Relaxed structures from a DFT study of interstitial C at the coincidence interface of C54 TiSi2(001) with bcc Ta(110)

They can include metastable forms and reference structures, such as a clean host or a free molecule. Learned potentials proposed many of the starting structures, and made any amorphous part.

A periodic cell (CSi72Ta60Ti36), relaxed in r2SCAN with the first 33 atoms held:
169
Lattice="7.1153 4.1324 0 -7.2 12.3972 0 -0.6965 -0.1469 22.2986" pbc="T T T"
Ta 2.035 4.507 18.835
Ta 0.564 1.54 19.219
Ta -2.115 6.433 19.221
Ta 0.659 7.025 19.24
Ta 3.507 7.469 19.218
Ta -0.79 9.544 19.167
Ta -2.353 11.867 19.162
Ta -3.794 14.383 19.241
Ta -1.022 14.981 19.207
Ta -0.773 4.052 19.287
Ta 4.842 4.965 19.277
Ta -3.633 8.828 19.296
Ta 0.491 12.584 19.294
Ta 2.095 10.055 19.424
Ta -5.242 11.346 19.424
Si 4.44 3.232 21.324
Si -0.367 5.791 21.334
Si -2.848 10.268 21.32
Si -0.292 11.151 21.319
Si 2.057 1.671 21.457
Si -0.278 2.968 21.527
Ti 2.036 4.512 21.451
Si 4.355 6.055 21.519
Si -3.042 7.256 21.472
Si 2.013 7.353 21.452
Si -0.079 14.169 21.454
Ti -0.282 0.277 21.595
Ti -2.762 4.611 21.595
Ti -0.439 8.493 21.567
Ti -2.695 12.928 21.564
Ti -5.122 8.642 21.68
Si 1.973 9.988 21.915
Si -5.097 11.433 21.916
Si 3.967 3.993 1.302
Si 1.474 5.317 1.3
Ti -0.872 6.698 1.333
Ti -0.883 15.012 1.306
Ti 1.564 2.574 1.401
Si -0.784 3.958 1.385
Si 6.227 5.36 1.365
Ti 3.877 6.74 1.389
Si 1.521 8.104 1.376
Si -0.939 9.436 1.368
Si -0.814 12.268 1.353
Si -3.28 13.604 1.378
Si -3.216 8.121 1.479
Si 3.896 9.446 1.512
Ti -3.168 10.84 1.529
Ti 1.415 10.871 1.512
Si -5.643 12.266 1.516
Si 1.456 13.594 1.462
Ti -0.869 2.584 3.545
Ti 3.89 2.612 3.515
Si 1.542 4.005 3.524
Si 6.306 3.985 3.488
Si -0.914 5.312 3.534
Si 3.823 5.316 3.488
Ti 1.493 6.704 3.501
Si -0.844 8.111 3.523
Ti -0.884 10.864 3.525
Si -0.928 13.616 3.473
Si 1.491 1.226 3.587
Ti -3.245 6.713 3.584
Si 3.904 8.098 3.58
Si -3.278 9.449 3.624
Si 1.46 9.422 3.561
Ti -5.628 10.854 3.588
Si -3.241 12.278 3.583
Si 1.529 12.259 3.577
Ti 5.061 4.66 5.608
Si 2.703 6.046 5.644
Si -6.893 11.582 5.637
Ti 0.284 12.932 5.634
Si -2.085 14.256 5.599
Si 0.353 1.932 5.709
Si 2.651 3.263 5.671
Ti 0.303 4.659 5.71
Si -2.009 6.039 5.725
Si -4.469 7.415 5.66
Si 0.273 7.379 5.662
Si 5.005 7.385 5.696
Ti -2.048 8.77 5.741
Ti 2.664 8.774 5.704
Si -4.404 10.198 5.708
Si 0.335 10.192 5.655
Si -2.113 11.521 5.702
Ti -4.48 12.93 5.702
Si 5.146 3.206 7.622
Si 0.284 14.342 7.671
Ti 2.512 4.674 7.805
Si 5.03 5.993 7.777
Si 0.183 6.121 7.817
Si 2.545 7.324 7.832
Ti -4.297 8.775 7.791
Ti 0.359 8.863 7.786
Si 2.711 10.255 7.785
Si 0.305 11.565 7.784
Ti -2.087 12.942 7.844
Ti 0.332 0.512 7.861
Si 2.71 1.921 7.86
Si 0.183 3.249 7.882
Ti -2.204 4.604 7.916
Si -2.131 7.285 7.894
Si -1.934 10.211 7.89
Si -4.472 11.544 7.852
Si 3.984 3.809 9.532
Si -5.68 9.566 9.604
Si 2.865 8.855 9.788
Ti -0.907 14.961 9.839
Ti 3.809 6.47 9.939
Ti 1.538 11.034 9.939
Ti -3.144 11.082 9.947
Ti 1.335 2.322 9.976
Si -1.059 3.687 10.043
Si -1.505 6.078 10.034
Ti 0.894 7.106 10.031
Si -0.677 12.361 10.039
Si 6.051 5.15 10.081
Si -5.652 12.034 10.109
Si -3.285 13.754 10.129
Si -0.673 9.463 10.201
Si -3.521 8.562 10.351
Si 1.98 4.697 10.493
Ta 4.272 3.621 12.047
Ta -2.846 4.847 12.145
Ta -0.111 5.113 12.142
Ta -5.809 9.844 12.102
Ta -1.354 7.74 12.156
Ta 1.51 8.902 12.166
Ta -1.432 2.381 12.279
C 0.707 7.017 12.287
Ta -0.213 11.039 12.256
Ta -7.206 12.331 12.286
Ta -4.38 12.792 12.256
Ta -1.611 13.442 12.273
Ta -4.331 7.342 12.431
Ta -2.935 10.222 12.427
Ta 2.714 6.16 12.458
Ta 1.538 2.952 12.558
Ta 0.636 7.025 14.496
Ta -0.763 3.925 14.624
Ta 4.918 5.047 14.575
Ta -2.175 6.404 14.569
Ta 3.55 7.607 14.636
Ta -0.804 9.474 14.614
Ta -5.137 11.315 14.608
Ta -2.279 11.924 14.623
Ta 0.584 12.495 14.603
Ta -3.676 14.38 14.575
Ta -0.873 14.952 14.591
Ta 0.632 1.379 14.668
Ta 2.091 4.501 14.653
Ta -3.683 8.883 14.669
Ta 2.038 10.034 14.686
Ta -1.502 2.427 16.929
Ta 1.32 2.919 16.872
Ta 4.201 3.519 16.874
Ta -2.903 4.939 16.908
Ta -0.08 5.498 16.883
Ta 2.799 6.087 16.855
Ta -1.489 7.937 16.885
Ta 1.344 8.562 16.935
Ta -3.006 10.394 16.912
Ta -0.115 11 16.921
Ta -7.297 12.323 16.904
Ta -4.455 12.832 16.929
Ta -1.609 13.45 16.876
Ta -4.388 7.395 16.975
Ta -5.848 9.863 16.96

A periodic cell (CSi72Ta60Ti36), relaxed in r2SCAN with the first 33 atoms held:
169
Lattice="7.1153 4.1324 0 -7.2 12.3972 0 -0.6965 -0.1469 22.2986" pbc="T T T"
Ta 2.035 4.507 18.835
Ta 0.564 1.54 19.219
Ta -2.115 6.433 19.221
Ta 0.659 7.025 19.24
Ta 3.507 7.469 19.218
Ta -0.79 9.544 19.167
Ta -2.353 11.867 19.162
Ta -3.794 14.383 19.241
Ta -1.022 14.981 19.207
Ta -0.773 4.052 19.287
Ta 4.842 4.965 19.277
Ta -3.633 8.828 19.296
Ta 0.491 12.584 19.294
Ta 2.095 10.055 19.424
Ta -5.242 11.346 19.424
Si 4.44 3.232 21.324
Si -0.367 5.791 21.334
Si -2.848 10.268 21.32
Si -0.292 11.151 21.319
Si 2.057 1.671 21.457
Si -0.278 2.968 21.527
Ti 2.036 4.512 21.451
Si 4.355 6.055 21.519
Si -3.042 7.256 21.472
Si 2.013 7.353 21.452
Si -0.079 14.169 21.454
Ti -0.282 0.277 21.595
Ti -2.762 4.611 21.595
Ti -0.439 8.493 21.567
Ti -2.695 12.928 21.564
Ti -5.122 8.642 21.68
Si 1.973 9.988 21.915
Si -5.097 11.433 21.916
Si 3.98 4 1.298
Si 1.488 5.325 1.29
Ti -0.858 6.712 1.331
Ti -0.87 15.022 1.309
Ti 1.577 2.577 1.395
Si -0.772 3.966 1.38
Si 6.241 5.368 1.369
Ti 3.89 6.752 1.387
Si 1.535 8.12 1.368
Si -0.926 9.455 1.364
Si -0.799 12.28 1.35
Si -3.268 13.613 1.38
Si -3.203 8.133 1.483
Si 3.909 9.462 1.514
Ti -3.157 10.85 1.532
Ti 1.429 10.886 1.513
Si -5.629 12.274 1.52
Si 1.469 13.606 1.467
Ti -0.833 2.598 3.546
Ti 3.929 2.624 3.511
Si 1.586 4.01 3.496
Si 6.34 3.996 3.496
Si -0.888 5.333 3.526
Si 3.862 5.326 3.483
Ti 1.527 6.714 3.479
Si -0.826 8.133 3.509
Ti -0.856 10.879 3.525
Si -0.898 13.626 3.478
Si 1.527 1.238 3.592
Ti -3.209 6.724 3.597
Si 3.94 8.111 3.579
Si 1.496 9.437 3.555
Si -3.246 9.46 3.638
Ti -5.597 10.865 3.598
Si -3.209 12.294 3.585
Si 1.566 12.27 3.584
Ti 0.348 4.642 5.645
Ti 5.095 4.691 5.614
Si 2.74 6.072 5.626
Si 0.322 7.43 5.598
Si 0.376 10.22 5.644
Ti 0.322 12.957 5.639
Si -2.046 14.28 5.608
Si 0.388 1.938 5.714
Si -2.073 3.281 5.707
Si 2.687 3.276 5.654
Si -4.428 7.425 5.674
Ti 2.711 8.8 5.701
Si -4.366 10.216 5.722
Si -2.079 11.54 5.713
Si -6.857 11.595 5.654
Ti -4.442 12.93 5.713
Si -1.968 6.044 5.765
Ti -2.006 8.789 5.761
Si 5.154 3.249 7.63
Si 0.284 6.106 7.622
Si 0.336 14.353 7.69
Si 2.761 1.944 7.835
Ti 2.55 4.702 7.785
Si 5.068 6.039 7.793
Si 2.595 7.355 7.826
Ti -4.242 8.776 7.791
Ti 0.396 8.872 7.754
Si 2.764 10.26 7.793
Si 0.339 11.584 7.767
Ti 0.382 0.53 7.874
Si 0.209 3.275 7.89
Si -1.889 10.242 7.914
Si -4.381 11.556 7.907
Ti -2.036 12.971 7.86
Ti -2.138 4.641 7.98
Si -1.981 7.338 8.017
Si 4.009 3.917 9.545
Si -5.532 9.629 9.62
Ti 0.748 7.051 9.842
Si 2.794 8.862 9.833
Ti -0.872 15.04 9.821
Ti 1.419 2.343 9.941
Ti 1.532 11.06 9.904
Ti 3.833 6.559 9.959
Si -0.551 12.475 10.022
Si 6.073 5.237 10.084
Si -0.597 9.39 10.143
Ti -2.998 11.111 10.096
Si -5.578 12.059 10.145
Si -3.279 13.861 10.083
Si -0.884 3.835 10.175
Si -1.784 6.158 10.223
Si -3.43 8.437 10.271
Si 1.913 4.783 10.451
Ta 4.19 3.691 12.059
Ta 1.339 8.6 12.14
Ta -5.977 9.745 12.09
Ta -2.881 4.8 12.182
Ta -0.073 5.48 12.227
Ta -1.43 7.832 12.175
Ta -0.364 10.999 12.221
Ta -1.579 13.655 12.229
Ta -1.434 2.429 12.299
C -2.461 11.744 12.291
Ta -7.222 12.377 12.279
Ta -4.339 12.868 12.251
Ta -4.421 7.181 12.353
Ta 1.391 3.096 12.481
Ta 2.744 6.144 12.454
Ta -3.252 9.88 12.526
Ta 0.63 1.419 14.632
Ta -0.778 3.972 14.613
Ta 2.079 4.522 14.624
Ta 4.913 5.07 14.58
Ta -2.23 6.398 14.573
Ta 0.611 7.03 14.562
Ta 3.516 7.604 14.629
Ta -0.88 9.422 14.601
Ta 1.954 9.982 14.631
Ta -5.189 11.31 14.62
Ta -2.342 11.902 14.552
Ta 0.49 12.451 14.593
Ta -3.71 14.417 14.562
Ta -0.881 14.99 14.609
Ta -3.794 8.779 14.821
Ta -1.503 2.436 16.929
Ta 1.312 2.921 16.859
Ta 4.192 3.514 16.867
Ta -2.914 4.928 16.91
Ta -0.098 5.5 16.881
Ta 2.803 6.085 16.857
Ta -1.529 7.933 16.892
Ta 1.327 8.556 16.912
Ta -0.172 10.993 16.911
Ta -7.301 12.334 16.897
Ta -4.462 12.839 16.924
Ta -1.624 13.449 16.876
Ta -4.438 7.351 17.006
Ta -5.874 9.859 16.963
Ta -3.045 10.4 16.957

A periodic cell (CSi72Ta60Ti36), relaxed in r2SCAN with the first 33 atoms held:
169
Lattice="7.1153 4.1324 0 -7.2 12.3972 0 -0.6965 -0.1469 22.2986" pbc="T T T"
Ta 2.035 4.507 18.835
Ta 0.564 1.54 19.219
Ta -2.115 6.433 19.221
Ta 0.659 7.025 19.24
Ta 3.507 7.469 19.218
Ta -0.79 9.544 19.167
Ta -2.353 11.867 19.162
Ta -3.794 14.383 19.241
Ta -1.022 14.981 19.207
Ta -0.773 4.052 19.287
Ta 4.842 4.965 19.277
Ta -3.633 8.828 19.296
Ta 0.491 12.584 19.294
Ta 2.095 10.055 19.424
Ta -5.242 11.346 19.424
Si 4.44 3.232 21.324
Si -0.367 5.791 21.334
Si -2.848 10.268 21.32
Si -0.292 11.151 21.319
Si 2.057 1.671 21.457
Si -0.278 2.968 21.527
Ti 2.036 4.512 21.451
Si 4.355 6.055 21.519
Si -3.042 7.256 21.472
Si 2.013 7.353 21.452
Si -0.079 14.169 21.454
Ti -0.282 0.277 21.595
Ti -2.762 4.611 21.595
Ti -0.439 8.493 21.567
Ti -2.695 12.928 21.564
Ti -5.122 8.642 21.68
Si 1.973 9.988 21.915
Si -5.097 11.433 21.916
Si 3.977 3.996 1.296
Si 1.487 5.324 1.296
Ti -0.861 6.707 1.332
Si -0.803 12.274 1.349
Ti -0.873 15.017 1.303
Ti 1.573 2.576 1.396
Si -0.774 3.965 1.379
Si 6.239 5.364 1.363
Ti 3.888 6.747 1.387
Si 1.532 8.113 1.371
Si -0.929 9.445 1.369
Si -3.271 13.608 1.378
Si -3.205 8.127 1.479
Si 3.906 9.456 1.51
Ti -3.159 10.844 1.528
Ti 1.426 10.879 1.512
Si -5.635 12.271 1.515
Si 1.466 13.602 1.461
Ti -0.838 2.591 3.535
Ti 3.918 2.619 3.51
Si 1.573 4.008 3.508
Si 6.334 3.99 3.484
Si -0.888 5.323 3.532
Si 3.856 5.32 3.479
Ti 1.52 6.712 3.493
Si -0.82 8.123 3.519
Ti -0.858 10.871 3.526
Si -0.906 13.623 3.473
Si 1.518 1.234 3.586
Ti -3.214 6.719 3.587
Si 3.936 8.106 3.574
Si 1.487 9.431 3.557
Si -3.247 9.456 3.631
Ti -5.602 10.859 3.588
Si -3.214 12.284 3.579
Si 1.55 12.267 3.573
Ti 5.093 4.67 5.601
Si 2.737 6.049 5.625
Si 0.314 7.404 5.644
Si -4.432 7.451 5.648
Si -6.865 11.592 5.635
Ti 0.309 12.945 5.63
Si -2.055 14.272 5.6
Si 0.382 1.938 5.704
Si -2.075 3.264 5.688
Si 2.678 3.271 5.663
Ti 0.341 4.65 5.68
Si -1.973 6.045 5.743
Ti 2.705 8.796 5.689
Si -4.377 10.213 5.71
Si 0.369 10.204 5.655
Si -2.086 11.525 5.703
Ti -4.45 12.932 5.696
Ti -2.013 8.776 5.755
Si 5.159 3.228 7.632
Si 0.259 6.107 7.725
Si 2.75 10.325 7.722
Si 0.302 14.36 7.671
Si 2.761 1.929 7.832
Ti 2.557 4.701 7.804
Si 5.106 6.016 7.752
Si 2.616 7.343 7.782
Ti -4.261 8.794 7.79
Ti 0.412 8.871 7.796
Si 0.318 11.589 7.775
Ti -2.059 12.952 7.842
Ti 0.363 0.521 7.857
Si 0.233 3.265 7.904
Ti -2.135 4.613 7.926
Si -1.898 10.216 7.9
Si -4.443 11.554 7.864
Si -2.02 7.303 7.993
Si 4.008 3.849 9.554
Si -5.656 9.574 9.6
Si 2.969 8.965 9.695
Ti -0.893 14.982 9.844
Ti 1.446 2.312 9.947
Ti 3.876 6.55 9.9
Ti 0.913 7.135 9.948
Ti 1.526 11.04 9.913
Ti -3.115 11.065 9.96
Si -0.669 12.381 10.048
Si 6.094 5.188 10.089
Si -5.64 12.035 10.127
Si -3.245 13.757 10.118
Si -0.886 3.789 10.175
Si -1.683 6.125 10.188
Si -0.631 9.426 10.209
Si -3.528 8.544 10.359
Si 1.918 4.737 10.452
C 2.643 7.747 11.083
Ta 4.177 3.569 12.062
Ta -5.85 9.836 12.1
Ta -2.953 4.806 12.178
Ta -0.099 5.481 12.244
Ta -1.522 7.843 12.206
Ta -1.444 2.393 12.31
Ta 1.178 8.676 12.336
Ta -0.235 11.03 12.255
Ta -7.243 12.34 12.288
Ta -4.431 12.878 12.257
Ta -1.637 13.446 12.277
Ta -4.397 7.265 12.401
Ta 1.353 3.077 12.477
Ta 2.704 6.127 12.463
Ta -3.021 10.265 12.451
Ta 0.609 1.413 14.64
Ta -0.802 3.958 14.612
Ta 2.061 4.492 14.635
Ta 4.888 5.037 14.57
Ta -2.224 6.418 14.598
Ta 0.608 7.011 14.604
Ta -3.733 8.878 14.649
Ta -0.852 9.452 14.621
Ta -5.172 11.341 14.595
Ta -2.314 11.942 14.631
Ta 0.543 12.495 14.604
Ta -3.718 14.399 14.56
Ta -0.9 14.956 14.593
Ta 3.499 7.592 14.66
Ta 1.985 10.025 14.691
Ta -1.506 2.429 16.925
Ta 1.305 2.917 16.869
Ta 4.188 3.512 16.869
Ta -2.924 4.937 16.918
Ta -0.106 5.489 16.889
Ta 2.803 6.079 16.864
Ta -1.524 7.938 16.903
Ta 1.326 8.559 16.939
Ta -3.028 10.401 16.908
Ta -0.135 11.007 16.921
Ta -7.306 12.327 16.898
Ta -4.47 12.84 16.921
Ta -1.62 13.454 16.878
Ta -4.41 7.399 16.977
Ta -5.862 9.872 16.956

A periodic cell (CSi72Ta60Ti36), relaxed in r2SCAN with the first 33 atoms held:
169
Lattice="7.1153 4.1324 0 -7.2 12.3972 0 -0.6965 -0.1469 22.2986" pbc="T T T"
Ta 2.035 4.507 18.835
Ta 0.564 1.54 19.219
Ta -2.115 6.433 19.221
Ta 0.659 7.025 19.24
Ta 3.507 7.469 19.218
Ta -0.79 9.544 19.167
Ta -2.353 11.867 19.162
Ta -3.794 14.383 19.241
Ta -1.022 14.981 19.207
Ta -0.773 4.052 19.287
Ta 4.842 4.965 19.277
Ta -3.633 8.828 19.296
Ta 0.491 12.584 19.294
Ta 2.095 10.055 19.424
Ta -5.242 11.346 19.424
Si 4.44 3.232 21.324
Si -0.367 5.791 21.334
Si -2.848 10.268 21.32
Si -0.292 11.151 21.319
Si 2.057 1.671 21.457
Si -0.278 2.968 21.527
Ti 2.036 4.512 21.451
Si 4.355 6.055 21.519
Si -3.042 7.256 21.472
Si 2.013 7.353 21.452
Si -0.079 14.169 21.454
Ti -0.282 0.277 21.595
Ti -2.762 4.611 21.595
Ti -0.439 8.493 21.567
Ti -2.695 12.928 21.564
Ti -5.122 8.642 21.68
Si 1.973 9.988 21.915
Si -5.097 11.433 21.916
Si 3.972 3.992 1.299
Si 1.478 5.315 1.29
Ti -0.868 6.703 1.33
Ti -0.879 15.015 1.309
Ti 1.568 2.569 1.396
Si -0.781 3.959 1.383
Si 6.23 5.362 1.367
Ti 3.881 6.744 1.389
Si 1.526 8.111 1.368
Si -0.935 9.447 1.362
Si -0.809 12.274 1.353
Si -3.277 13.605 1.378
Si -3.214 8.122 1.484
Si 3.899 9.453 1.515
Ti -3.165 10.842 1.531
Ti 1.418 10.876 1.511
Si -5.639 12.266 1.519
Si 1.458 13.596 1.464
Ti -0.854 2.588 3.548
Ti 3.901 2.611 3.515
Si 1.566 4.002 3.498
Si 6.311 3.991 3.495
Si -0.906 5.322 3.527
Si 3.84 5.313 3.484
Ti 1.507 6.703 3.478
Si -0.847 8.121 3.508
Ti -0.877 10.869 3.524
Si -0.926 13.619 3.477
Si 1.498 1.223 3.592
Ti -3.227 6.715 3.601
Si 3.921 8.1 3.581
Si 1.477 9.425 3.554
Si -3.267 9.454 3.633
Ti -5.625 10.853 3.592
Si -3.238 12.281 3.588
Si 1.545 12.258 3.58
Ti 0.318 4.614 5.647
Ti 5.06 4.668 5.623
Si 2.711 6.05 5.62
Si 0.299 7.417 5.594
Si 0.353 10.201 5.643
Si -6.89 11.59 5.64
Ti 0.289 12.932 5.628
Si -2.078 14.269 5.617
Si 0.361 1.923 5.725
Si 2.653 3.255 5.665
Si -4.459 7.41 5.675
Si 5.015 7.393 5.711
Ti 2.688 8.783 5.702
Si -4.402 10.198 5.709
Si -2.108 11.528 5.706
Ti -4.474 12.93 5.716
Si -1.993 6.026 5.771
Ti -2.038 8.769 5.753
Si 5.108 3.237 7.643
Si 0.234 6.075 7.612
Si 0.279 14.346 7.659
Ti 2.513 4.693 7.782
Si 5.032 6.016 7.795
Si 2.547 7.33 7.817
Ti -4.276 8.772 7.786
Ti 0.359 8.857 7.752
Si 2.733 10.248 7.793
Si 0.312 11.563 7.775
Ti 0.324 0.506 7.876
Si 2.668 1.917 7.892
Si 0.173 3.245 7.919
Si -1.923 10.222 7.886
Si -4.462 11.532 7.859
Ti -2.093 12.948 7.864
Ti -2.178 4.621 7.981
Si -1.997 7.315 8.014
Si 3.864 3.772 9.556
Si -5.709 9.496 9.575
Ti 0.632 7.06 9.822
Si 2.745 8.8 9.819
Ti -0.937 14.923 9.813
Ti 3.787 6.512 9.943
Ti -3.125 11.033 9.949
Ti 1.528 11.013 9.923
Si 5.933 5.116 10.029
Ti 1.279 2.241 10.115
Si -5.623 11.916 10.08
Si -0.674 12.318 10.068
Si -3.328 13.731 10.147
Si -0.955 3.911 10.163
Si -0.673 9.442 10.167
Si -1.932 6.245 10.275
Si -3.542 8.544 10.348
Si 1.826 4.806 10.41
Ta 4.272 3.612 12.046
Ta 1.327 8.592 12.136
Ta -5.86 9.685 12.086
Ta -1.295 2.374 12.241
Ta -2.893 4.788 12.184
Ta -0.111 5.536 12.213
Ta -1.466 7.9 12.226
Ta -7.327 12.093 12.223
C 0.776 1.578 12.285
Ta -0.206 10.951 12.268
Ta -4.537 12.858 12.252
Ta -1.67 13.376 12.277
Ta 2.769 6.167 12.439
Ta -4.34 7.226 12.373
Ta -3.031 10.239 12.446
Ta 1.605 3.406 12.601
Ta 0.642 1.417 14.556
Ta -0.755 3.987 14.597
Ta 4.956 5.062 14.568
Ta -2.209 6.416 14.583
Ta 0.626 7.063 14.572
Ta 3.55 7.614 14.621
Ta -0.846 9.453 14.618
Ta 1.995 9.995 14.632
Ta -5.178 11.298 14.593
Ta -2.325 11.922 14.627
Ta 0.546 12.444 14.598
Ta -3.703 14.415 14.582
Ta -0.914 14.904 14.606
Ta -3.728 8.862 14.651
Ta 2.123 4.634 14.791
Ta -1.474 2.434 16.916
Ta 1.315 2.914 16.886
Ta 4.204 3.521 16.874
Ta -2.911 4.938 16.902
Ta -0.092 5.509 16.884
Ta 2.836 6.127 16.89
Ta -1.518 7.945 16.896
Ta 1.33 8.572 16.925
Ta -5.865 9.857 16.949
Ta -3.034 10.4 16.911
Ta -0.132 10.997 16.918
Ta -7.3 12.323 16.888
Ta -4.478 12.834 16.923
Ta -1.626 13.441 16.88
Ta -4.407 7.388 16.968

A periodic cell (CSi72Ta60Ti36), relaxed in r2SCAN with the first 33 atoms held:
169
Lattice="7.1153 4.1324 0 -7.2 12.3972 0 -0.6965 -0.1469 22.2986" pbc="T T T"
Ta 2.035 4.507 18.835
Ta 0.564 1.54 19.219
Ta -2.115 6.433 19.221
Ta 0.659 7.025 19.24
Ta 3.507 7.469 19.218
Ta -0.79 9.544 19.167
Ta -2.353 11.867 19.162
Ta -3.794 14.383 19.241
Ta -1.022 14.981 19.207
Ta -0.773 4.052 19.287
Ta 4.842 4.965 19.277
Ta -3.633 8.828 19.296
Ta 0.491 12.584 19.294
Ta 2.095 10.055 19.424
Ta -5.242 11.346 19.424
Si 4.44 3.232 21.324
Si -0.367 5.791 21.334
Si -2.848 10.268 21.32
Si -0.292 11.151 21.319
Si 2.057 1.671 21.457
Si -0.278 2.968 21.527
Ti 2.036 4.512 21.451
Si 4.355 6.055 21.519
Si -3.042 7.256 21.472
Si 2.013 7.353 21.452
Si -0.079 14.169 21.454
Ti -0.282 0.277 21.595
Ti -2.762 4.611 21.595
Ti -0.439 8.493 21.567
Ti -2.695 12.928 21.564
Ti -5.122 8.642 21.68
Si 1.973 9.988 21.915
Si -5.097 11.433 21.916
Si 3.974 3.989 1.296
Si 1.483 5.315 1.292
Ti -0.864 6.7 1.331
Si -0.805 12.268 1.348
Ti -0.877 15.01 1.304
Ti 1.57 2.569 1.396
Si -0.778 3.958 1.381
Si 6.236 5.358 1.365
Ti 3.884 6.74 1.387
Si 1.528 8.107 1.367
Si -0.932 9.439 1.366
Si -3.274 13.601 1.378
Si -3.21 8.119 1.481
Si 3.904 9.45 1.512
Ti -3.162 10.838 1.528
Ti 1.423 10.873 1.513
Si -5.638 12.262 1.517
Si 1.464 13.594 1.463
Ti -0.843 2.584 3.539
Ti 3.916 2.61 3.51
Si 1.57 4.001 3.505
Si 6.329 3.982 3.487
Si -0.895 5.316 3.53
Si 3.856 5.309 3.477
Ti 1.518 6.701 3.482
Si -0.828 8.114 3.514
Ti -0.863 10.864 3.522
Si -0.91 13.615 3.474
Si 1.516 1.224 3.585
Ti -3.22 6.711 3.592
Si 3.931 8.097 3.575
Si -3.252 9.447 3.633
Si 1.482 9.421 3.554
Ti -5.604 10.85 3.592
Si -3.216 12.277 3.581
Si 1.551 12.257 3.578
Ti 5.085 4.657 5.608
Si 2.723 6.029 5.62
Si 0.309 7.391 5.622
Si 0.366 10.197 5.646
Si -6.87 11.578 5.636
Ti 0.305 12.936 5.63
Si -2.061 14.258 5.605
Si 0.377 1.923 5.704
Si -2.082 3.25 5.694
Si 2.672 3.25 5.658
Ti 0.328 4.632 5.674
Si -4.441 7.425 5.665
Ti 2.699 8.774 5.689
Si -4.377 10.194 5.718
Si -2.089 11.516 5.706
Ti -4.457 12.914 5.697
Si -1.986 6.029 5.752
Ti -2.016 8.768 5.753
Si 5.156 3.216 7.634
Si 0.248 6.088 7.704
Si 0.303 14.348 7.676
Si 2.755 1.91 7.833
Ti 2.546 4.665 7.789
Si 5.086 5.999 7.78
Si 2.59 7.277 7.764
Ti -4.266 8.765 7.805
Ti 0.405 8.863 7.771
Si 2.77 10.255 7.758
Si 0.316 11.575 7.762
Ti 0.366 0.506 7.852
Si 0.213 3.239 7.893
Ti -2.15 4.593 7.941
Si -1.91 10.195 7.913
Si -4.44 11.539 7.865
Ti -2.046 12.939 7.856
Si -2.049 7.299 7.971
Si 3.988 3.825 9.55
Si -5.672 9.546 9.608
Si 2.887 8.807 9.707
Ti -0.898 14.956 9.846
Ti 1.432 2.312 9.945
Ti 3.856 6.493 9.927
Ti 0.856 7.11 9.879
Ti 1.551 10.968 9.902
Ti -3.123 11.066 9.969
Si 6.094 5.162 10.06
Si -1.546 6.118 10.125
Si -5.645 12.034 10.117
Si -0.661 12.328 10.074
Si -3.256 13.752 10.125
Si -0.899 3.774 10.179
Si -0.631 9.436 10.178
Si -3.534 8.585 10.382
Si 1.932 4.761 10.465
C 2.768 9.917 11.167
Ta 4.171 3.566 12.06
Ta -5.864 9.854 12.099
Ta -2.798 4.801 12.206
Ta -0.049 5.501 12.234
Ta -1.473 7.862 12.188
Ta 1.337 8.617 12.217
Ta -1.429 2.364 12.275
Ta -0.228 10.991 12.298
Ta -7.253 12.324 12.28
Ta -4.441 12.873 12.259
Ta -1.647 13.416 12.28
Ta 2.765 6.165 12.444
Ta 1.368 3.079 12.475
Ta -4.349 7.359 12.491
Ta -3.01 10.273 12.473
Ta 0.607 1.417 14.637
Ta -0.785 3.972 14.599
Ta 2.069 4.522 14.614
Ta 4.895 5.039 14.565
Ta -2.212 6.428 14.585
Ta 0.622 7.027 14.579
Ta 3.524 7.599 14.647
Ta -0.843 9.457 14.625
Ta -5.178 11.35 14.601
Ta -2.31 11.946 14.639
Ta 0.552 12.492 14.613
Ta -3.726 14.407 14.56
Ta -0.908 14.953 14.591
Ta -3.715 8.916 14.701
Ta 1.989 10.001 14.692
Ta -1.506 2.433 16.921
Ta 1.302 2.93 16.859
Ta 4.186 3.517 16.866
Ta -2.917 4.939 16.914
Ta -0.099 5.5 16.884
Ta 2.8 6.08 16.856
Ta -1.52 7.946 16.899
Ta 1.332 8.554 16.934
Ta -3.028 10.414 16.93
Ta -0.132 11.005 16.927
Ta -7.311 12.332 16.896
Ta -4.474 12.849 16.922
Ta -1.621 13.458 16.881
Ta -4.41 7.393 16.987
Ta -5.864 9.874 16.963
